Relaxed surfaces of BaCuAu (P63/mmc)

Miller indices refer to the conventional cell with roughly a = 4.6 Å, c = 8.4 Å. A slab's termination, or an adsorbate's site, needn't be the most stable one. Unless it was free, the lattice is the bulk crystal's, which may come from another functional.

A (10-12) slab with Ba4 beyond the crystal's formula (Au8Ba12Cu8), relaxed in r2SCAN:
28
Lattice="4.546 0 0 0 11.8695 0 0 0 33.4759" pbc="T T F"
Ba 0 0.46 8.101
Cu 2.273 0.9 10.339
Ba 2.273 9.419 10.908
Ba 0 3.427 10.963
Au 0 11.813 11.262
Cu 0 10.006 13.217
Au 2.273 4.109 13.337
Ba 2.273 0.727 13.787
Ba 0 6.658 13.88
Au 2.273 9.16 14.241
Cu 0 3.251 14.276
Au 0 1.506 16.24
Cu 2.273 7.438 16.244
Ba 2.273 4.034 16.738
Ba 0 9.969 16.738
Cu 2.273 0.631 17.232
Au 0 6.563 17.236
Cu 0 4.818 19.2
Au 2.273 10.778 19.234
Ba 0 1.411 19.596
Ba 2.273 7.342 19.689
Au 2.273 3.959 20.139
Cu 0 9.933 20.259
Au 0 8.125 22.214
Ba 0 4.642 22.513
Ba 2.273 10.52 22.568
Cu 2.273 7.169 23.137
Ba 0 7.609 25.375

A (10-12) slab with Au2Ba4 beyond the crystal's formula (Au10Ba12Cu8), relaxed in r2SCAN:
30
Lattice="4.546 0 0 0 11.8695 0 0 0 30.53" pbc="T T F"
Ba 0 0.448 7.938
Ba 2.273 5.924 8.08
Au 2.273 2.67 8.602
Cu 2.273 0.707 10.289
Au 0 6.665 10.344
Ba 0 3.345 10.939
Ba 2.273 9.267 10.859
Cu 2.273 5.86 11.348
Au 0 11.756 11.26
Au 2.273 4.136 13.34
Cu 0 10.061 13.267
Ba 2.273 0.716 13.787
Ba 0 6.66 13.793
Cu 0 3.25 14.317
Au 2.273 9.188 14.269
Cu 2.273 7.43 16.213
Au 0 1.493 16.26
Ba 2.273 4.02 16.737
Ba 0 9.965 16.743
Au 0 6.544 17.19
Cu 2.273 0.619 17.263
Cu 0 4.821 19.182
Au 2.273 10.794 19.27
Ba 2.273 7.335 19.591
Ba 0 1.414 19.671
Au 2.273 4.015 20.186
Cu 0 9.974 20.24
Au 0 8.011 21.928
Ba 0 4.756 22.45
Ba 2.273 10.232 22.592

A (10-12) slab with Au2Ba8 beyond the crystal's formula (Au14Ba20Cu12), relaxed in r2SCAN:
46
Lattice="9.0921 0 0 0 11.8695 0 0 0 30.53" pbc="T T F"
Ba 0.006 3.739 8.115
Ba 4.543 3.739 8.114
Au 2.274 4.181 10.369
Au 6.819 4.188 10.36
Ba 2.276 0.747 10.913
Ba 6.82 0.848 10.907
Ba 0.025 6.791 10.94
Ba 4.518 6.792 10.939
Cu 0.006 3.212 11.249
Cu 4.543 3.215 11.251
Au 2.273 9.238 11.522
Au 0 1.465 13.239
Au 4.548 1.463 13.242
Cu 6.818 7.405 13.339
Cu 2.273 7.42 13.359
Ba 2.275 4.032 13.792
Ba 6.819 4.044 13.79
Ba 4.542 9.99 13.845
Ba 0.008 9.975 13.858
Cu 6.819 0.605 14.247
Cu 2.276 0.616 14.264
Au 9.089 6.548 14.27
Au 4.549 6.558 14.275
Cu 4.543 4.842 16.266
Cu 0 4.852 16.283
Au 2.27 10.769 16.255
Au 6.822 10.779 16.26
Ba 0 1.413 16.74
Ba 4.544 1.425 16.737
Ba 2.277 7.337 16.685
Ba 6.812 7.351 16.672
Cu 0.001 9.922 17.191
Cu 4.546 9.907 17.171
Au 2.271 3.994 17.288
Au 6.819 3.992 17.291
Au 4.546 8.088 19.008
Cu 2.276 2.242 19.279
Cu 6.813 2.246 19.281
Ba 9.091 4.609 19.623
Ba 4.543 4.711 19.617
Ba 2.301 10.535 19.591
Ba 6.795 10.536 19.59
Au 0 1.269 20.17
Au 4.545 1.276 20.161
Ba 2.276 1.718 22.416
Ba 6.813 1.718 22.415

A (10-12) slab with Au2Ba6 beyond the crystal's formula (Au16Ba20Cu14), relaxed in r2SCAN:
50
Lattice="9.0921 0 0 0 11.8695 0 0 0 28.566" pbc="T T F"
Cu 2.273 0.99 8.173
Ba 2.273 9.55 8.439
Ba 6.819 9.733 8.418
Ba 0.029 3.322 8.528
Ba 4.517 3.322 8.528
Au 0.056 0.034 9.03
Au 4.49 0.034 9.03
Au 6.819 4.045 10.839
Cu 4.555 9.969 10.775
Cu 9.083 9.969 10.775
Au 2.273 4.06 10.854
Ba 2.273 0.723 11.435
Ba 6.819 0.717 11.412
Ba 4.552 6.636 11.354
Ba 9.086 6.636 11.354
Au 6.819 9.146 11.749
Cu -0.001 3.241 11.836
Cu 4.547 3.241 11.836
Au 2.273 9.148 11.763
Cu 2.273 7.419 13.724
Cu 6.819 7.43 13.733
Au 4.548 1.519 13.839
Au 9.09 1.519 13.839
Ba 2.273 4.034 14.283
Ba 6.819 4.034 14.283
Ba 0.003 9.969 14.283
Ba 4.543 9.969 14.283
Au 4.548 6.549 14.727
Au 9.09 6.549 14.727
Cu 2.273 0.65 14.842
Cu 6.819 0.639 14.833
Cu -0.001 4.827 16.73
Cu 4.547 4.827 16.73
Au 2.273 10.791 16.803
Au 6.819 10.792 16.817
Ba 2.273 7.346 17.131
Ba 4.552 1.433 17.212
Ba 9.086 1.433 17.212
Ba 6.819 7.352 17.154
Au 2.273 4.008 17.712
Au 6.819 4.023 17.727
Cu 4.555 9.97 17.791
Cu 9.083 9.97 17.791
Au 0.056 8.035 19.536
Au 4.49 8.035 19.536
Ba 0.029 4.747 20.038
Ba 4.517 4.747 20.038
Ba 6.819 10.205 20.148
Ba 2.273 10.388 20.127
Cu 2.273 7.079 20.393

A (10-12) slab with Au4Ba8 beyond the crystal's formula (Au14Ba18Cu10), relaxed in r2SCAN:
42
Lattice="4.546 0 0 0 23.7391 0 0 0 27.584" pbc="T T F"
Ba 2.273 18.723 8.018
Ba 2.273 5.743 8.145
Ba 0 0.213 8.158
Au 2.273 2.517 8.709
Au 0 6.665 10.338
Au 0 18.678 10.324
Cu 2.273 0.685 10.508
Ba 2.273 9.324 10.735
Ba 0 15.275 10.714
Ba 0 3.327 11.043
Cu 2.273 17.705 11.127
Ba 2.273 21.199 11.176
Au 0 11.785 11.31
Cu 2.273 5.868 11.384
Au 0 23.662 11.519
Cu 0 9.969 13.149
Au 2.273 15.948 13.058
Au 2.273 4.154 13.441
Cu 0 21.973 13.543
Ba 2.273 12.541 13.609
Ba 0 6.646 13.792
Ba 0 18.516 13.792
Ba 2.273 0.752 13.975
Cu 0 15.058 14.041
Au 2.273 9.138 14.143
Cu 0 3.323 14.435
Au 2.273 21.083 14.526
Au 0 13.37 16.065
Cu 2.273 7.424 16.2
Au 0 1.507 16.274
Ba 2.273 15.832 16.408
Ba 0 9.966 16.541
Cu 2.273 19.326 16.457
Ba 2.273 3.968 16.849
Ba 0 21.757 16.87
Cu 2.273 12.607 17.076
Au 0 6.627 17.246
Au 0 18.353 17.26
Au 2.273 10.775 18.875
Ba 2.273 7.549 19.439
Ba 0 13.079 19.426
Ba 2.273 18.308 19.566

A (10-12) slab with Ba2 beyond the crystal's formula (Au8Ba10Cu8), relaxed in r2SCAN:
26
Lattice="4.546 0 0 0 11.8695 0 0 0 28.566" pbc="T T F"
Cu 2.273 0.926 8.205
Ba 2.273 9.537 8.419
Ba 0 3.329 8.499
Au 0 0.012 8.931
Cu 0 9.975 10.738
Au 2.273 4.062 10.855
Ba 2.273 0.709 11.41
Ba 0 6.633 11.368
Cu 0 3.24 11.835
Au 2.273 9.153 11.751
Cu 2.273 7.424 13.735
Au 0 1.511 13.829
Ba 2.273 4.034 14.283
Ba 0 9.969 14.283
Au 0 6.558 14.737
Cu 2.273 0.645 14.831
Cu 0 4.829 16.731
Au 2.273 10.785 16.815
Ba 0 1.436 17.198
Ba 2.273 7.36 17.156
Au 2.273 4.007 17.711
Cu 0 9.963 17.828
Au 0 8.057 19.635
Ba 0 4.74 20.067
Ba 2.273 10.401 20.147
Cu 2.273 7.142 20.361

A (10-12) slab with Au2Ba4 beyond the crystal's formula (Au14Ba16Cu12), relaxed in r2SCAN:
42
Lattice="4.546 0 0 0 23.7391 0 0 0 25.62" pbc="T T F"
Au 0 18.664 8.156
Cu 2.273 0.831 8.264
Ba 2.273 9.719 8.364
Ba 2.273 21.175 8.378
Ba 0 15.305 8.464
Ba 0 3.243 8.555
Cu 2.273 17.741 8.874
Au 0 11.938 9.027
Au 0 23.68 8.982
Cu 0 9.972 10.711
Au 2.273 15.955 10.787
Cu 0 21.856 10.805
Au 2.273 4.035 10.902
Ba 0 6.634 11.32
Ba 2.273 12.603 11.38
Ba 0 18.503 11.36
Ba 2.273 0.686 11.451
Au 2.273 9.124 11.67
Cu 0 15.082 11.785
Au 2.273 21.017 11.788
Cu 0 3.235 11.909
Cu 2.273 7.446 13.711
Au 0 13.403 13.832
Cu 2.273 19.337 13.835
Au 0 1.556 13.95
Ba 0 9.995 14.168
Ba 0 21.816 14.24
Ba 2.273 4.047 14.3
Ba 2.273 15.916 14.26
Au 0 6.646 14.718
Cu 2.273 12.564 14.815
Au 0 18.465 14.833
Cu 2.273 0.708 14.909
Au 2.273 10.74 16.638
Au 2.273 22.481 16.593
Cu 0 16.678 16.746
Ba 2.273 7.438 17.065
Ba 0 13.245 17.241
Ba 2.273 19.115 17.156
Ba 0 0.962 17.256
Cu 0 9.85 17.356
Au 2.273 15.755 17.464

A (10-12) slab with Au2Ba2 beyond the crystal's formula (Au10Ba10Cu8), relaxed in r2SCAN:
28
Lattice="4.546 0 0 0 11.8695 0 0 0 28.566" pbc="T T F"
Au 2.273 4.205 8.18
Ba 0 6.707 8.429
Ba 2.273 0.813 8.477
Cu 0 3.243 8.876
Au 2.273 9.183 9.016
Au 0 1.46 10.792
Cu 2.273 7.378 10.863
Ba 0 9.956 11.329
Ba 2.273 4.025 11.384
Cu 2.273 0.615 11.783
Au 0 6.537 11.813
Cu 0 4.852 13.827
Au 2.273 10.765 13.767
Ba 0 1.423 14.283
Ba 2.273 7.357 14.283
Cu 0 9.862 14.739
Au 2.273 3.95 14.799
Cu 2.273 2.231 16.783
Au 0 8.178 16.753
Ba 0 4.758 17.237
Ba 2.273 10.69 17.182
Cu 2.273 7.337 17.703
Au 0 1.386 17.774
Au 2.273 5.532 19.55
Cu 0 11.471 19.69
Ba 2.273 2.032 20.089
Ba 0 8.008 20.137
Au 2.273 10.51 20.386

A (10-12) slab with Au4Ba4 beyond the crystal's formula (Au10Ba10Cu6), relaxed in r2SCAN:
26
Lattice="4.546 0 0 0 11.8695 0 0 0 27.584" pbc="T T F"
Ba 0 0.214 7.995
Ba 2.273 6.098 8.032
Au 0 8.648 8.354
Au 2.273 2.623 8.534
Cu 2.273 0.747 10.32
Au 0 6.632 10.383
Ba 2.273 9.275 10.808
Ba 0 3.331 10.883
Cu 2.273 5.827 11.346
Au 0 11.79 11.308
Au 2.273 4.116 13.33
Cu 0 10.048 13.262
Ba 2.273 0.711 13.792
Ba 0 6.646 13.792
Cu 0 3.244 14.322
Au 2.273 9.176 14.254
Cu 2.273 7.466 16.238
Au 0 1.503 16.276
Ba 0 9.961 16.701
Ba 2.273 4.017 16.776
Au 0 6.66 17.201
Cu 2.273 0.676 17.264
Au 2.273 10.67 19.05
Au 0 4.645 19.23
Ba 0 1.209 19.589
Ba 2.273 7.194 19.552

A (10-12) slab with Au2Ba6 beyond the crystal's formula (Au8Ba12Cu6), relaxed in r2SCAN:
26
Lattice="4.546 0 0 0 11.8695 0 0 0 33.4759" pbc="T T F"
Ba 2.098 0.545 8.941
Ba 4.371 3.746 11.021
Ba 2.098 9.014 11.018
Au 4.371 11.662 11.118
Cu 4.371 9.975 13.162
Au 2.098 4.173 13.34
Ba 2.098 0.741 13.616
Ba 4.371 6.68 14.022
Cu 4.371 3.284 14.266
Au 2.098 9.184 14.289
Au 4.371 1.464 16.118
Cu 2.098 7.468 16.354
Ba 2.098 4.034 16.738
Ba 4.371 9.969 16.738
Cu 2.098 0.601 17.122
Au 4.371 6.605 17.358
Cu 4.371 4.785 19.21
Au 2.098 10.755 19.187
Ba 4.371 1.389 19.454
Ba 2.098 7.328 19.86
Au 2.098 3.896 20.136
Cu 4.371 9.963 20.314
Au 4.371 8.276 22.357
Ba 4.371 4.323 22.455
Ba 2.098 10.924 22.458
Ba 2.098 7.523 24.535

A (10-12) slab with Au2Ba2 beyond the crystal's formula (Au16Ba16Cu14), relaxed in r2SCAN:
46
Lattice="9.0921 0 0 0 11.8695 0 0 0 25.62" pbc="T T F"
Cu 2.27 0.869 8.119
Au 4.552 6.82 8.189
Au 9.088 6.811 8.186
Ba 0.042 3.394 8.431
Ba 4.506 3.391 8.43
Ba 2.274 9.294 8.394
Ba 6.817 9.354 8.424
Cu 2.275 5.872 8.877
Cu 6.819 5.859 8.874
Au 0.061 11.799 8.979
Au 4.478 11.796 8.977
Au 2.272 4.09 10.803
Au 6.82 4.071 10.768
Cu 4.558 10.011 10.843
Cu 9.082 9.988 10.823
Ba 2.266 0.706 11.349
Ba 6.823 0.687 11.34
Ba 0.004 6.63 11.378
Ba 4.545 6.637 11.385
Cu 4.552 3.206 11.759
Cu 9.086 3.199 11.777
Au 2.274 9.155 11.797
Au 6.82 9.152 11.821
Au 4.546 1.528 13.799
Au 9.091 1.525 13.823
Cu 2.279 7.481 13.843
Cu 6.813 7.475 13.861
Ba 6.82 4.044 14.235
Ba 2.269 4.051 14.242
Ba 0.007 9.975 14.271
Ba 4.542 9.994 14.28
Cu 2.283 0.692 14.797
Cu 6.807 0.67 14.777
Au 0.001 6.59 14.817
Au 4.545 6.61 14.852
Au 2.212 10.751 16.641
Au 6.887 10.755 16.643
Cu 4.546 4.821 16.746
Cu 9.09 4.808 16.743
Ba 4.548 1.327 17.196
Ba 9.091 1.386 17.226
Ba 2.231 7.287 17.189
Ba 6.859 7.29 17.19
Au 2.277 3.87 17.434
Au 6.813 3.861 17.431
Cu 0.003 9.812 17.501

A (10-12) slab with Au4Ba2 beyond the crystal's formula (Au12Ba10Cu8), relaxed in r2SCAN:
30
Lattice="4.546 0 0 0 11.8695 0 0 0 28.566" pbc="T T F"
Au 2.273 1.097 7.968
Au 0 6.857 8.197
Ba 0 3.45 8.356
Ba 2.273 9.35 8.396
Cu 2.273 5.936 8.929
Au 0 11.719 8.98
Au 2.273 4.123 10.812
Cu 0 9.97 10.853
Ba 2.273 0.717 11.307
Ba 0 6.636 11.396
Cu 0 3.236 11.769
Au 2.273 9.157 11.824
Au 0 1.514 13.759
Cu 2.273 7.451 13.832
Ba 2.273 4.034 14.283
Ba 0 9.969 14.283
Cu 2.273 0.618 14.734
Au 0 6.554 14.807
Au 2.273 10.781 16.742
Cu 0 4.832 16.797
Ba 0 1.433 17.17
Ba 2.273 7.352 17.259
Cu 0 9.968 17.713
Au 2.273 3.945 17.754
Cu 2.273 2.133 19.637
Au 0 8.219 19.585
Ba 0 4.619 20.21
Ba 2.273 10.588 20.17
Au 0 1.212 20.369
Au 2.273 6.972 20.598
